Relaxed structures: P42/mnm MoO2(100) on P-31m Ta2N(10-10)

2 cells of MoO2(100) on 1 of Ta2N(10-10), with [010] along [0001]; the film is strained by +0.2% and −2.4% in the plane and +0.8% along its normal. The learned potential PET-MAD placed the film on the substrate, for up to three pairs of terminations. DFT then relaxed up to 6 Å on each side of the interface, with the rest of the substrate held and the rest of the film rigid, and the same atoms of each slab alone.

The interface (10 Mo, 9 N, 20 O and 18 Ta atoms), relaxed in r2SCAN+rVV10:
57
Lattice="4.9232 0 0 0 5.2791 0 0 0 40.32" pbc="T T F"
N 2.459 2.641 7.32
Ta 3.489 0.927 7.474
Ta 1.423 4.347 7.466
N 0 0.001 8.779
Ta 1.209 1.736 8.85
Ta 3.714 3.539 8.847
Ta 3.705 0.862 10.379
N 2.462 2.643 10.373
Ta 1.208 4.417 10.379
Ta 1.22 1.767 11.906
Ta 3.703 3.51 11.904
N 2.462 5.278 11.902
Ta 3.71 0.88 13.427
N 0 2.64 13.427
Ta 1.213 4.399 13.427
Ta 1.217 1.766 14.942
N 2.467 0.002 14.966
Ta 3.702 3.515 14.952
Ta 3.703 0.88 16.51
N 2.462 2.653 16.469
Ta 1.191 4.406 16.463
Ta 1.204 1.808 17.977
Ta 3.7 3.523 18.011
N 0.003 0.014 18.079
Ta 1.392 4.44 19.431
Ta 3.611 0.978 19.524
N 2.476 2.62 19.599
O 0.343 0.951 20.694
O 0.44 3.75 21.047
Mo 1.666 2.339 21.718
Mo 1.635 5.225 21.992
O 2.775 3.76 22.732
O 2.87 1.183 22.859
O 0.413 2.422 23.228
O 0.237 5.102 23.333
Mo 4.156 1.262 24.323
Mo 4.132 3.662 24.259
O 3.068 5.095 25.303
O 3.003 2.473 25.383
O 0.571 1.151 25.726
O 0.565 3.767 25.695
Mo 1.67 2.463 26.753
Mo 1.67 5.102 26.753
O 2.739 1.142 27.871
O 2.739 3.782 27.871
O 0.285 2.461 28.165
O 0.285 5.1 28.165
Mo 4.113 1.141 29.194
Mo 4.113 3.78 29.194
O 3.053 2.462 30.381
O 3.053 5.101 30.381
O 0.508 1.145 30.756
O 0.508 3.784 30.756
Mo 1.685 2.464 31.631
Mo 1.685 5.103 31.631
O 1.853 1.144 32.997
O 1.853 3.784 32.997

The strained slab of P42/mnm MoO2(100) alone (10 Mo and 20 O atoms), relaxed in r2SCAN+rVV10:
30
Lattice="4.9232 0 0 0 5.2791 0 0 0 25.6" pbc="T T F"
O 1.437 1.199 6.623
O 1.427 3.784 6.627
Mo 1.73 5.132 7.948
Mo 1.695 2.49 8.02
O 2.992 1.166 8.703
O 2.99 3.817 8.701
O 0.337 2.491 9.306
O 0.442 5.13 9.252
Mo 4.185 1.056 10.377
Mo 4.184 3.925 10.377
O 3.089 2.49 11.331
O 3.005 5.131 11.4
O 0.581 1.157 11.759
O 0.581 3.823 11.759
Mo 1.692 2.49 12.82
Mo 1.692 5.13 12.82
O 2.761 1.17 13.938
O 2.761 3.809 13.938
O 0.306 2.488 14.232
O 0.306 5.128 14.232
Mo 4.134 1.169 15.261
Mo 4.134 3.808 15.261
O 3.075 2.489 16.448
O 3.075 5.129 16.448
O 0.53 1.172 16.824
O 0.53 3.812 16.824
Mo 1.707 2.491 17.698
Mo 1.707 5.131 17.698
O 1.875 1.172 19.064
O 1.875 3.811 19.064
